Relaxed structures from a DFT study of Ge on P's site at the P core of the 30° Shockley partial in InP (F-43m)

They can include metastable forms and reference structures, such as a clean host or a free molecule. Learned potentials proposed many of the starting structures, and made any amorphous part.

The defect in the perfect supercell (GeIn288P287, charge +1), relaxed in r2SCAN:
576
Lattice="21.7031 -20.4618 0 21.7031 20.4618 0 0 0 16.707" pbc="T T T"
P 21.708 -17.899 0
In 24.118 -17.049 0.001
P 16.879 -14.495 0
P 24.113 -14.492 0
In 19.291 -13.642 0
In 26.524 -13.641 0.001
P 12.057 -11.087 -0.001
P 19.288 -11.083 0
P 26.52 -11.084 0.001
In 14.468 -10.233 0
In 21.7 -10.23 0.001
In 28.929 -10.231 0.003
P 14.467 -7.673 0
P 21.698 -7.672 0.001
P 28.926 -7.675 0.003
In 9.646 -6.822 0
In 16.878 -6.82 0
In 24.109 -6.82 0.001
In 31.335 -6.816 0.006
P 9.648 -4.263 0
P 16.878 -4.261 0
P 24.107 -4.262 0
P 31.315 -4.259 0.025
P 38.625 -4.248 0.009
In 4.83 -3.409 0
In 12.058 -3.41 0
In 19.288 -3.408 0
In 26.519 -3.412 -0.001
In 33.744 -3.45 0.035
P 4.828 -0.85 0
P 26.524 -0.853 0
P 33.757 -0.863 0.009
P 12.059 -0.85 0
P 19.29 -0.849 0
P 41.007 -0.846 0
In 0.009 0.004 0.001
In 7.238 0.001 0.001
In 14.469 0.002 0
In 21.702 0.002 0
In 28.937 -0.005 -0.001
P 36.172 2.55 -0.001
P 7.236 2.56 0.001
P 14.469 2.563 0
P 21.702 2.561 0
P 28.936 2.554 -0.001
In 9.646 3.41 0.001
In 16.881 3.414 0
In 24.114 3.412 0
In 38.584 3.406 0
P 9.645 5.971 0.001
P 16.881 5.975 0
P 24.114 5.97 -0.001
In 12.055 6.82 0.003
In 19.294 6.827 0
In 26.526 6.821 -0.001
In 33.76 6.815 -0.001
P 12.055 9.384 0.002
P 19.293 9.385 -0.001
P 26.526 9.379 -0.001
In 14.47 10.223 0.007
In 21.705 10.237 0
In 28.937 10.23 -0.001
P 14.474 12.787 0.01
P 21.705 12.794 -0.001
P 28.939 12.788 -0.001
In 24.117 13.645 0
In 16.883 13.658 0
P 24.123 16.202 0
In 19.321 17.056 0.012
In 20.498 -17.051 2.088
P 20.496 -14.493 2.089
P 27.731 -14.492 2.089
In 15.674 -13.643 2.089
In 22.907 -13.641 2.089
P 15.673 -11.084 2.088
P 22.904 -11.083 2.089
P 30.141 -11.081 2.09
In 10.851 -10.234 2.088
In 18.084 -10.23 2.089
In 25.315 -10.231 2.09
In 32.55 -10.226 2.093
P 10.852 -7.675 2.087
P 18.082 -7.672 2.089
P 25.311 -7.674 2.091
P 32.553 -7.668 2.089
In 13.262 -6.821 2.088
In 20.493 -6.819 2.089
In 27.721 -6.821 2.092
In 34.966 -6.815 2.097
P 6.034 -4.263 2.088
P 13.263 -4.262 2.088
P 20.492 -4.26 2.088
P 27.706 -4.264 2.098
P 34.965 -4.259 2.128
In 8.444 -3.41 2.089
In 15.673 -3.409 2.088
In 22.903 -3.409 2.088
In 30.113 -3.413 2.104
In 37.38 -3.416 2.082
P 8.443 -0.852 2.089
P 22.906 -0.85 2.088
P 30.139 -0.853 2.091
P 37.38 -0.854 2.087
P 1.213 -0.849 2.09
P 15.674 -0.849 2.088
In 3.623 0.003 2.09
In 10.853 0 2.089
In 18.085 0.003 2.088
In 25.318 0 2.088
In 32.551 -0.002 2.091
In 39.791 -0.002 2.085
P 3.62 2.56 2.089
P 10.852 2.56 2.089
P 18.086 2.563 2.088
P 25.319 2.558 2.088
P 32.553 2.559 2.088
P 39.79 2.557 2.088
In 6.03 3.412 2.09
In 13.262 3.411 2.089
In 20.498 3.414 2.088
In 27.73 3.409 2.087
In 34.967 3.404 2.087
P 13.263 5.972 2.09
P 20.497 5.972 2.088
P 27.731 5.967 2.087
P 34.966 5.965 2.087
In 8.438 6.823 2.091
In 15.675 6.819 2.09
In 22.91 6.824 2.088
In 30.142 6.817 2.087
P 15.679 9.379 2.094
P 22.909 9.381 2.087
P 30.143 9.376 2.087
In 18.09 10.238 2.089
In 25.321 10.233 2.088
P 18.089 12.794 2.088
P 25.322 12.79 2.088
In 20.502 13.646 2.09
In 27.733 13.642 2.088
P 20.521 16.202 2.099
In 22.927 17.055 2.094
P 21.704 -17.903 4.176
In 24.115 -17.05 4.177
P 16.879 -14.494 4.176
P 24.114 -14.492 4.177
In 19.291 -13.641 4.177
In 26.524 -13.64 4.178
P 12.057 -11.085 4.176
P 19.288 -11.082 4.177
P 26.523 -11.082 4.178
In 14.468 -10.232 4.177
In 21.7 -10.23 4.178
In 28.934 -10.228 4.178
P 14.467 -7.673 4.176
P 21.697 -7.672 4.178
P 28.934 -7.671 4.178
In 9.647 -6.822 4.176
In 16.878 -6.819 4.177
In 24.108 -6.82 4.179
In 31.345 -6.818 4.178
P 9.65 -4.264 4.176
P 16.876 -4.26 4.176
P 24.099 -4.262 4.18
P 31.341 -4.26 4.181
P 38.589 -4.259 4.176
In 4.832 -3.409 4.179
In 12.059 -3.41 4.176
In 19.286 -3.407 4.176
In 26.507 -3.409 4.184
In 33.755 -3.411 4.196
P 4.828 -0.851 4.177
P 12.059 -0.851 4.177
P 26.52 -0.851 4.178
P 33.758 -0.851 4.178
P 40.998 -0.851 4.176
P 19.289 -0.848 4.176
In 0.003 0.001 4.176
In 7.237 0.001 4.178
In 14.469 0.002 4.177
In 21.701 0.003 4.176
In 28.931 0 4.178
In 36.172 -0.005 4.174
P 7.236 2.559 4.177
P 14.469 2.562 4.177
P 21.701 2.561 4.176
P 28.934 2.558 4.177
P 36.172 2.555 4.176
In 9.646 3.412 4.178
In 16.88 3.412 4.177
In 24.113 3.412 4.176
In 31.345 3.41 4.177
In 38.584 3.409 4.176
P 9.646 5.97 4.178
P 16.882 5.972 4.178
P 24.114 5.97 4.176
P 31.348 5.968 4.175
In 12.055 6.824 4.179
In 19.293 6.824 4.177
In 26.525 6.821 4.176
In 33.76 6.817 4.176
P 12.057 9.382 4.178
P 19.294 9.382 4.177
P 26.526 9.378 4.176
In 14.469 10.233 4.181
In 21.706 10.234 4.177
In 28.937 10.229 4.176
P 14.473 12.788 4.181
P 21.707 12.791 4.177
P 28.939 12.787 4.176
In 16.883 13.646 4.177
In 24.119 13.643 4.177
P 24.127 16.2 4.181
In 19.298 17.053 4.176
In 20.498 -17.051 6.265
P 20.497 -14.492 6.265
P 27.731 -14.492 6.265
In 15.674 -13.642 6.265
In 22.908 -13.64 6.265
P 15.673 -11.083 6.265
P 22.906 -11.082 6.265
P 30.142 -11.081 6.266
In 10.852 -10.233 6.265
In 18.084 -10.23 6.265
In 25.317 -10.229 6.266
In 32.552 -10.227 6.266
P 10.852 -7.674 6.265
P 18.081 -7.671 6.265
P 25.315 -7.672 6.266
P 32.554 -7.67 6.266
In 13.262 -6.821 6.265
In 20.492 -6.819 6.266
In 27.726 -6.819 6.266
In 34.967 -6.819 6.267
P 6.038 -4.264 6.265
P 13.263 -4.262 6.265
P 20.486 -4.26 6.266
P 27.72 -4.261 6.266
P 34.971 -4.264 6.265
In 8.447 -3.41 6.265
In 15.673 -3.408 6.266
In 22.895 -3.407 6.266
In 30.132 -3.411 6.266
In 37.382 -3.411 6.264
P 1.209 -0.85 6.264
P 8.444 -0.852 6.265
P 30.139 -0.852 6.265
P 37.379 -0.852 6.264
P 15.674 -0.849 6.266
P 22.903 -0.849 6.265
In 3.62 0.002 6.265
In 10.853 0.001 6.265
In 18.085 0.003 6.266
In 25.314 0.003 6.266
In 32.55 0.002 6.264
In 39.791 -0.001 6.264
P 3.619 2.559 6.265
P 10.853 2.56 6.265
P 18.086 2.563 6.266
P 25.317 2.561 6.265
P 32.553 2.561 6.264
P 39.79 2.558 6.264
In 6.029 3.412 6.265
In 13.263 3.413 6.266
In 20.498 3.414 6.266
In 27.728 3.411 6.265
In 34.966 3.408 6.264
P 13.263 5.971 6.266
P 20.498 5.972 6.265
P 27.731 5.969 6.264
P 34.966 5.967 6.265
In 8.438 6.823 6.266
In 15.674 6.823 6.266
In 22.91 6.823 6.265
In 30.141 6.82 6.264
P 15.677 9.38 6.267
P 22.911 9.38 6.265
P 30.143 9.378 6.264
In 18.088 10.236 6.266
In 25.323 10.232 6.265
P 18.09 12.793 6.265
P 25.324 12.789 6.265
In 20.502 13.645 6.265
In 27.735 13.64 6.265
P 20.504 16.202 6.264
In 22.915 17.055 6.265
In 26.507 -3.408 8.349
In 33.755 -3.409 8.335
P 33.757 -0.849 8.348
P 24.127 16.2 8.348
P 21.705 -17.902 8.353
In 24.115 -17.049 8.353
P 16.88 -14.494 8.353
P 24.114 -14.492 8.353
In 19.291 -13.64 8.353
In 26.525 -13.639 8.353
P 12.057 -11.085 8.354
P 19.289 -11.082 8.353
P 26.524 -11.081 8.354
In 14.468 -10.231 8.353
In 21.7 -10.229 8.353
In 28.934 -10.228 8.354
P 14.467 -7.672 8.354
P 21.697 -7.671 8.353
P 28.934 -7.67 8.354
In 9.647 -6.822 8.354
In 16.878 -6.819 8.354
In 24.108 -6.819 8.353
In 31.345 -6.816 8.354
P 9.65 -4.263 8.354
P 16.876 -4.26 8.355
P 24.099 -4.261 8.351
P 31.341 -4.259 8.35
P 38.59 -4.258 8.353
In 4.833 -3.408 8.351
In 12.059 -3.41 8.354
In 19.286 -3.407 8.355
P 4.828 -0.851 8.352
P 12.059 -0.851 8.354
P 26.52 -0.851 8.352
P 40.998 -0.85 8.353
P 19.289 -0.848 8.354
In 0.003 0.002 8.353
In 7.238 0.002 8.352
In 14.469 0.002 8.354
In 21.701 0.004 8.355
In 28.931 0.001 8.352
In 36.172 -0.004 8.354
P 7.237 2.56 8.353
P 14.469 2.562 8.354
P 21.702 2.562 8.354
P 28.935 2.559 8.352
P 36.172 2.556 8.352
In 9.646 3.413 8.353
In 16.88 3.413 8.355
In 24.114 3.413 8.355
In 31.345 3.412 8.351
In 38.584 3.409 8.353
P 9.646 5.971 8.354
P 16.882 5.973 8.354
P 24.114 5.97 8.354
P 31.348 5.97 8.353
In 12.055 6.825 8.353
In 19.294 6.825 8.354
In 26.526 6.821 8.354
In 33.761 6.818 8.353
P 12.057 9.383 8.354
P 19.294 9.383 8.354
P 26.527 9.379 8.354
In 14.468 10.235 8.352
In 21.706 10.235 8.353
In 28.938 10.23 8.354
P 14.472 12.79 8.353
P 21.708 12.791 8.352
P 28.94 12.788 8.354
In 16.883 13.647 8.354
In 24.119 13.644 8.353
In 19.298 17.054 8.352
In 20.499 -17.05 10.441
P 20.497 -14.492 10.441
P 27.732 -14.491 10.442
In 15.675 -13.642 10.441
In 22.908 -13.64 10.441
P 15.673 -11.083 10.442
P 22.905 -11.082 10.441
P 30.142 -11.08 10.442
In 10.851 -10.233 10.442
In 18.084 -10.23 10.441
In 25.315 -10.23 10.441
In 32.551 -10.224 10.44
P 10.852 -7.674 10.442
P 18.083 -7.671 10.442
P 25.312 -7.673 10.441
P 32.554 -7.667 10.443
In 13.262 -6.821 10.442
In 20.494 -6.818 10.442
In 27.723 -6.82 10.441
In 34.966 -6.811 10.438
P 6.034 -4.262 10.441
P 13.263 -4.261 10.443
P 20.492 -4.26 10.443
P 27.707 -4.263 10.434
P 34.964 -4.255 10.402
In 8.444 -3.41 10.441
In 15.673 -3.408 10.443
In 22.903 -3.408 10.444
In 30.114 -3.412 10.429
In 37.38 -3.414 10.447
P 8.444 -0.851 10.441
P 30.138 -0.852 10.438
P 37.38 -0.853 10.441
P 1.214 -0.848 10.439
P 15.674 -0.848 10.443
P 22.906 -0.85 10.442
In 3.624 0.004 10.44
In 10.853 0.001 10.441
In 18.085 0.004 10.443
In 25.318 0.001 10.444
In 32.55 0.003 10.435
In 39.792 -0.001 10.443
P 3.621 2.561 10.441
P 10.853 2.561 10.441
P 18.086 2.563 10.443
P 25.319 2.559 10.442
P 32.553 2.564 10.439
P 39.791 2.559 10.441
In 6.031 3.413 10.441
In 13.263 3.412 10.442
In 20.498 3.415 10.443
In 27.731 3.409 10.443
In 34.967 3.406 10.441
P 13.263 5.974 10.442
P 20.498 5.973 10.443
P 27.731 5.968 10.442
P 34.967 5.966 10.442
In 8.438 6.824 10.441
In 15.675 6.821 10.443
In 22.91 6.824 10.443
In 30.142 6.818 10.443
P 15.678 9.383 10.44
P 22.91 9.382 10.442
P 30.144 9.377 10.443
In 18.09 10.239 10.442
In 25.322 10.233 10.442
P 18.089 12.795 10.442
P 25.323 12.791 10.441
In 20.502 13.647 10.44
In 27.734 13.642 10.442
P 20.522 16.203 10.429
In 22.928 17.056 10.435
P 21.708 -17.898 12.529
In 24.119 -17.048 12.529
P 16.879 -14.494 12.529
P 24.114 -14.491 12.53
In 19.291 -13.641 12.529
In 26.525 -13.64 12.53
P 12.057 -11.086 12.531
P 19.289 -11.082 12.53
P 26.521 -11.082 12.53
In 14.468 -10.233 12.53
In 21.7 -10.229 12.53
In 28.93 -10.229 12.529
P 14.467 -7.673 12.531
P 21.698 -7.671 12.53
P 28.928 -7.673 12.529
In 9.646 -6.821 12.53
In 16.878 -6.82 12.53
In 24.109 -6.819 12.531
In 31.338 -6.812 12.527
P 9.648 -4.262 12.53
P 16.878 -4.26 12.531
P 24.108 -4.261 12.531
P 31.319 -4.256 12.505
P 38.627 -4.247 12.518
In 4.83 -3.408 12.53
In 12.058 -3.409 12.531
In 19.288 -3.408 12.531
In 26.52 -3.411 12.532
In 33.748 -3.438 12.498
P 26.524 -0.853 12.531
P 33.755 -0.854 12.514
P 4.828 -0.85 12.529
P 12.059 -0.849 12.53
P 19.29 -0.849 12.531
P 41.008 -0.845 12.528
In 0.011 0.006 12.528
In 7.238 0.001 12.53
In 14.469 0.003 12.531
In 21.702 0.003 12.531
In 28.938 -0.005 12.531
In 36.171 -0.015 12.535
P 7.237 2.561 12.53
P 14.469 2.564 12.531
P 21.703 2.561 12.531
P 28.937 2.555 12.53
P 36.173 2.552 12.53
In 9.647 3.411 12.53
In 16.881 3.414 12.531
In 24.115 3.412 12.531
In 31.349 3.403 12.532
In 38.584 3.408 12.529
P 9.645 5.972 12.53
P 16.882 5.975 12.531
P 24.115 5.97 12.53
P 31.349 5.964 12.531
In 12.056 6.822 12.529
In 19.294 6.827 12.531
In 26.526 6.821 12.531
In 33.76 6.816 12.53
P 12.056 9.386 12.53
P 19.293 9.385 12.531
P 26.526 9.379 12.53
In 14.469 10.229 12.527
In 21.706 10.237 12.53
In 28.937 10.23 12.53
P 14.471 12.795 12.527
P 21.706 12.794 12.53
P 28.939 12.789 12.53
In 24.118 13.646 12.53
In 16.883 13.66 12.531
P 24.124 16.203 12.528
In 19.323 17.057 12.516
In 20.507 -17.044 14.618
P 20.499 -14.486 14.618
P 27.728 -14.494 14.619
In 15.674 -13.645 14.618
In 22.911 -13.637 14.619
P 15.672 -11.085 14.618
P 22.906 -11.08 14.619
P 30.129 -11.089 14.619
In 10.851 -10.234 14.618
In 18.084 -10.231 14.619
In 25.317 -10.229 14.619
P 10.852 -7.674 14.618
P 18.082 -7.672 14.619
P 25.314 -7.671 14.619
P 32.528 -7.689 14.62
In 34.941 -6.863 14.628
In 13.262 -6.821 14.619
In 20.494 -6.819 14.619
In 27.725 -6.819 14.62
P 6.034 -4.261 14.618
P 13.263 -4.261 14.619
P 20.492 -4.261 14.619
P 27.728 -4.262 14.619
Ge 34.976 -4.233 14.615
In 8.444 -3.41 14.619
In 15.673 -3.409 14.619
In 22.904 -3.409 14.62
In 30.147 -3.419 14.618
In 37.408 -3.413 14.616
P 8.443 -0.85 14.618
P 22.907 -0.851 14.619
P 30.144 -0.857 14.618
P 1.213 -0.848 14.618
P 15.674 -0.848 14.619
P 37.408 -0.836 14.617
In 3.623 0.002 14.618
In 10.853 0.002 14.619
In 18.086 0.003 14.619
In 25.32 0 14.619
In 32.562 -0.022 14.618
In 39.808 0.014 14.617
P 32.556 2.546 14.618
P 3.619 2.56 14.618
P 10.853 2.562 14.619
P 18.086 2.563 14.619
P 25.319 2.558 14.619
P 39.798 2.572 14.618
In 6.03 3.409 14.619
In 13.263 3.413 14.619
In 20.499 3.414 14.619
In 27.731 3.408 14.619
In 34.966 3.401 14.618
P 13.263 5.976 14.619
P 20.498 5.973 14.619
P 27.731 5.967 14.618
P 34.966 5.963 14.618
In 8.435 6.814 14.619
In 15.675 6.825 14.619
In 22.91 6.824 14.619
In 30.142 6.818 14.618
P 15.676 9.389 14.619
P 22.91 9.382 14.618
P 30.143 9.377 14.618
In 10.836 10.212 14.62
In 18.089 10.242 14.619
In 25.321 10.234 14.618
P 18.087 12.799 14.618
P 25.322 12.791 14.618
In 27.733 13.642 14.618
In 20.5 13.65 14.618
P 20.511 16.207 14.617
In 22.92 17.055 14.618
In 36.171 -0.017 16.7
In 31.348 3.403 16.704
P 31.349 5.964 16.705
